Relaxed structures from a DFT study of the aqueous cleavage of the Sn-O bond of Sn(OH)3-OSn(OH)3 (a cluster model of SnO2) by water; no further explicit waters, hydrolysis

They can include metastable forms and fragments. Learned potentials proposed many of the starting structures.

The reactants' complex (8 H, 8 O and 2 Sn atoms, singlet), relaxed in B3LYP-D4 in a continuum of water:
18
pbc="F F F"
O -2.184 0.695 -0.591
Sn -1.583 0.184 1.252
O -2.359 -1.519 1.887
O -2.268 1.419 2.632
O 0.368 0.251 1.101
Sn 1.59 -0.236 -0.402
O 1.132 -1.948 -1.321
O 0.12 0.702 -1.88
O 2.734 1.196 -1.188
O 3.085 -0.991 0.729
H -2.969 0.209 -0.897
H -2.044 -2.277 1.365
H -1.994 2.338 2.467
H 0.448 -1.813 -1.997
H -0.822 0.729 -1.536
H 3.622 1.159 -0.798
H 2.769 -1.716 1.292
H 0.355 1.615 -2.115

The products' complex (8 H, 8 O and 2 Sn atoms, singlet), relaxed in B3LYP-D4 in a continuum of water:
18
pbc="F F F"
O 1.735 1.535 -3.273
Sn 0.897 0.849 -1.622
O -0.044 2.206 -0.507
O -0.49 -0.391 -2.255
O 2.164 0.03 -0.315
Sn -1.044 -0.857 1.675
O -1.826 -1.712 3.272
O -1.723 -1.584 -0.064
O -1.502 1.063 1.587
O 0.892 -1.21 1.845
H 2.541 2.046 -3.086
H 0.566 2.876 -0.151
H -0.941 -0.837 -1.493
H -2.793 -1.613 3.302
H -1.62 -2.55 -0.121
H -0.996 1.501 0.857
H 2.809 -0.561 -0.74
H 1.375 -0.792 1.088
